Relaxed point defects in LiZr4Zn7 (P2/m)

Each is one defect in a periodic cell, named by the atoms that it adds and removes. Nearby atoms may have rearranged, and its site needn't be the most stable one. Unless it was free, the lattice is the bulk crystal's, which may come from another functional.

One Li vacancy (Li3Zn28Zr16, net moment 17.8 μB), relaxed in r2SCAN:
47
Lattice="-5.1186 5.2265 -7.3622 -10.2371 0 -14.7243 -10.38 0 -0.0079" pbc="T T T"
Zn -15.392 2.62 -18.414
Zn -21.876 3.915 -16.552
Zn -16.685 3.922 -16.553
Zn -21.857 1.285 -16.53
Zn -16.688 1.303 -16.549
Zr -19.282 2.607 -15.672
Zr -14.087 2.609 -15.67
Zr -16.767 2.609 -13.787
Zr -11.572 2.607 -13.785
Zn -14.166 1.303 -12.908
Zn -8.997 1.285 -12.927
Zn -14.169 3.922 -12.904
Zn -8.979 3.915 -12.905
Zr -16.765 0 -11.937
Zr -11.575 0 -11.947
Zn -10.273 2.606 -11.052
Zn -15.462 2.62 -11.043
Zn -12.868 2.613 -11.047
Zn -7.678 2.613 -11.043
Zr -14.158 0 -10.157
Zr -8.97 0 -10.162
Zn -16.757 1.312 -9.189
Zn -11.566 1.304 -9.191
Zn -16.739 3.941 -9.168
Zn -11.57 3.924 -9.186
Zr -14.163 2.619 -8.31
Zr -8.968 2.617 -8.308
Zn -12.906 0 -7.368
Li -10.309 0 -7.366
Zn -7.711 0 -7.364
Li -5.119 0 -7.362
Zr -11.649 2.617 -6.425
Zr -6.454 2.619 -6.423
Zn -3.878 3.941 -5.565
Zn -9.051 1.304 -5.542
Zn -3.86 1.312 -5.543
Zn -9.047 3.924 -5.546
Zr -11.647 0 -4.57
Zr -6.459 0 -4.576
Zn -10.344 2.606 -3.681
Zn -7.749 2.613 -3.685
Zn -2.559 2.613 -3.681
Zr -9.042 0 -2.785
Zr -3.852 0 -2.795
Zn -7.819 0 -0.006
Li -5.19 0 -0.004
Zn -2.561 0 -0.002

One Zr vacancy (Li4Zn28Zr15, net moment 15.2 μB), relaxed in r2SCAN:
47
Lattice="-5.1186 5.2265 -7.3622 -10.2371 0 -14.7243 -10.38 0 -0.0079" pbc="T T T"
Zn -15.384 2.613 -18.404
Zn -16.689 3.933 -16.552
Zn -21.874 1.296 -16.547
Zn -16.683 1.298 -16.536
Zn -21.868 3.899 -16.548
Zr -19.259 2.638 -15.681
Zr -14.103 2.636 -15.668
Li -15.428 0 -14.687
Zn -12.83 0 -14.719
Li -10.252 0 -14.721
Zr -11.573 2.611 -13.788
Zr -16.771 2.521 -13.712
Zn -14.125 1.317 -12.911
Zn -8.988 1.307 -12.921
Zn -14.166 3.923 -12.904
Zn -8.981 3.922 -12.899
Zr -11.567 0 -11.899
Zn -15.467 2.628 -11.044
Zn -12.866 2.619 -11.044
Zn -10.266 2.614 -11.042
Zn -7.682 2.645 -11.03
Zr -14.291 0 -10.262
Zr -8.823 0 -10.26
Zn -16.749 1.327 -9.186
Zn -11.57 1.294 -9.19
Zn -16.755 3.931 -9.185
Zn -11.565 3.928 -9.174
Zr -14.141 2.588 -8.319
Zr -8.984 2.59 -8.305
Li -15.502 0 -7.384
Zn -12.902 0 -7.381
Li -10.312 0 -7.372
Zn -7.709 0 -7.38
Zr -6.454 2.615 -6.425
Zr -11.653 2.706 -6.349
Zn -3.87 3.92 -5.559
Zn -9.048 1.303 -5.542
Zn -3.862 1.305 -5.537
Zn -9.006 3.91 -5.548
Zr -11.651 0 -4.605
Zr -6.454 0 -4.575
Zn -10.349 2.598 -3.682
Zn -7.747 2.608 -3.682
Zn -2.563 2.581 -3.668
Zr -9.052 0 -2.799
Zr -3.859 0 -2.76
Zn -7.846 0 -0.043

One Zn vacancy (Li4Zn27Zr16, net moment 17.9 μB), relaxed in r2SCAN:
47
Lattice="-5.1186 5.2265 -7.3622 -10.2371 0 -14.7243 -10.38 0 -0.0079" pbc="T T T"
Zr -16.693 5.212 -19.31
Zr -14.09 5.212 -17.505
Zn -21.87 1.303 -16.557
Zn -21.87 3.923 -16.557
Zn -16.685 3.929 -16.558
Zr -19.276 2.613 -15.663
Zr -14.087 2.613 -15.674
Li -10.235 0.009 -14.714
Li -10.235 5.217 -14.714
Zr -16.76 2.613 -13.788
Zr -11.58 2.613 -13.786
Zn -14.16 1.303 -12.904
Zn -9.009 1.325 -12.861
Zn -14.16 3.924 -12.904
Zn -9.009 3.901 -12.861
Zr -16.773 0.011 -11.944
Zr -16.773 5.215 -11.944
Zn -15.463 2.613 -11.049
Zn -12.832 2.613 -11.049
Zn -7.714 2.613 -11.041
Zr -14.153 0.011 -10.154
Zr -14.153 5.215 -10.154
Zn -11.537 1.325 -9.23
Zn -6.386 1.303 -9.186
Zn -11.537 3.901 -9.23
Zn -6.386 3.924 -9.186
Zr -14.165 2.613 -8.311
Zr -8.966 2.613 -8.305
Zn -12.904 0 -7.368
Li -10.31 0.009 -7.377
Zn -7.714 0 -7.364
Li -10.31 5.217 -7.377
Zr -11.65 2.613 -6.436
Zr -6.459 2.613 -6.417
Zn -9.055 1.303 -5.541
Zn -3.861 1.298 -5.533
Zn -9.055 3.923 -5.541
Zn -3.861 3.929 -5.533
Zr -6.456 0.014 -4.586
Zn -12.934 2.613 -3.69
Zn -10.344 2.613 -3.687
Zn -7.755 2.613 -3.684
Zn -5.154 2.613 -3.683
Zr -3.853 0.014 -2.78
Zn -6.448 1.298 -1.833
Zn -7.785 0 -0.006
Zn -2.595 0 -0.002
